Relaxed structures from a DFT study of one Rh atom on free-standing monolayer 1H-TaS2 with O in place of one S of the upper face

They can include metastable forms and reference structures, such as a clean host or a free molecule. Learned potentials proposed many of the starting structures, and made any amorphous part.

A slab (ORhS31Ta16, net moment 2 μB), relaxed in rev-vdW-DF2:
49
Lattice="13.3021 0 0 -6.6511 11.52 0 0 0 17" pbc="T T F"
S -0.006 6.012 6.733
S 6.646 11.513 6.668
S 1.884 2.733 6.834
S -3.337 11.487 6.818
S 3.324 11.487 6.822
S 11.405 2.73 6.863
S 8.274 2.849 6.904
S 5.018 2.858 6.907
S -3.3 5.736 6.891
S 3.29 5.729 6.894
S 6.641 5.757 6.87
S -1.701 8.627 6.871
S 1.693 8.626 6.869
S 5.011 8.593 6.878
S 8.276 8.59 6.879
S -0.011 11.511 6.891
Rh -0.004 3.851 7.446
Ta 11.692 0.836 8.385
Ta 1.615 0.85 8.373
Ta 4.933 0.895 8.436
Ta 8.349 0.885 8.438
Ta -1.606 6.722 8.446
Ta 1.597 6.719 8.445
Ta 8.298 6.657 8.45
Ta 0.002 9.542 8.424
Ta -3.371 9.606 8.4
Ta 3.358 9.609 8.403
Ta 6.645 9.695 8.404
Ta 3.359 3.823 8.459
Ta 9.915 3.844 8.462
Ta 6.658 3.874 8.464
Ta 4.988 6.672 8.45
O -0.004 0.019 9.394
Ta -0.005 3.854 9.732
S 5.013 2.836 9.999
S 8.278 2.827 10.004
S -3.296 5.748 10.017
S 3.286 5.74 10.012
S 6.641 5.775 10.043
S 5.021 8.644 9.969
S 8.267 8.642 9.964
S -1.716 8.654 9.968
S 1.706 8.653 9.97
S -3.392 11.465 9.989
S -0.012 11.503 9.971
S 3.375 11.466 9.993
S 1.886 2.636 10.233
S 11.402 2.641 10.228
S -0.005 6.101 10.332

A slab (ORhS31Ta16, net moment 2 μB), relaxed in rev-vdW-DF2:
49
Lattice="13.3021 0 0 -6.6511 11.52 0 0 0 17" pbc="T T F"
Rh 0.004 1.932 6.714
S 6.654 11.196 6.655
S 1.944 3.029 6.892
S 11.367 3.03 6.888
S 3.381 -0.001 7.012
S 0.011 5.838 7.036
S 3.281 11.518 7.014
S 6.655 0.041 7.097
S 3.388 5.81 7.138
S 9.93 5.812 7.144
S 1.67 8.648 7.096
S 5.003 8.588 7.121
S 8.314 8.587 7.122
S -1.657 8.65 7.101
S 5.047 2.926 7.181
S 8.263 2.923 7.183
S 6.653 5.789 7.19
Ta 1.681 0.847 8.511
Ta 11.632 0.852 8.507
Ta 0.012 3.939 8.548
Ta -3.35 9.641 8.63
Ta 0.017 9.639 8.646
Ta 3.356 9.633 8.631
Ta 6.662 9.7 8.607
Ta 8.346 0.947 8.668
Ta 4.97 0.955 8.666
Ta 3.307 3.878 8.699
Ta 10.01 3.873 8.698
Ta -1.65 6.713 8.653
Ta 1.677 6.714 8.653
Ta 6.66 3.899 8.782
Ta 4.99 6.739 8.758
Ta 8.316 6.729 8.756
O 0.002 0.087 9.428
S -1.573 2.8 10.081
S 1.591 2.801 10.084
S 3.26 0.037 10.199
S 6.653 0.021 10.226
S 10.055 0.034 10.197
S 0.009 5.744 10.209
S -5.014 8.739 10.224
S -1.664 8.666 10.19
S 1.673 8.664 10.196
S 5.029 8.742 10.225
S 4.953 2.869 10.26
S 8.359 2.867 10.258
S -3.29 5.774 10.273
S 3.303 5.772 10.28
S 6.654 5.815 10.345
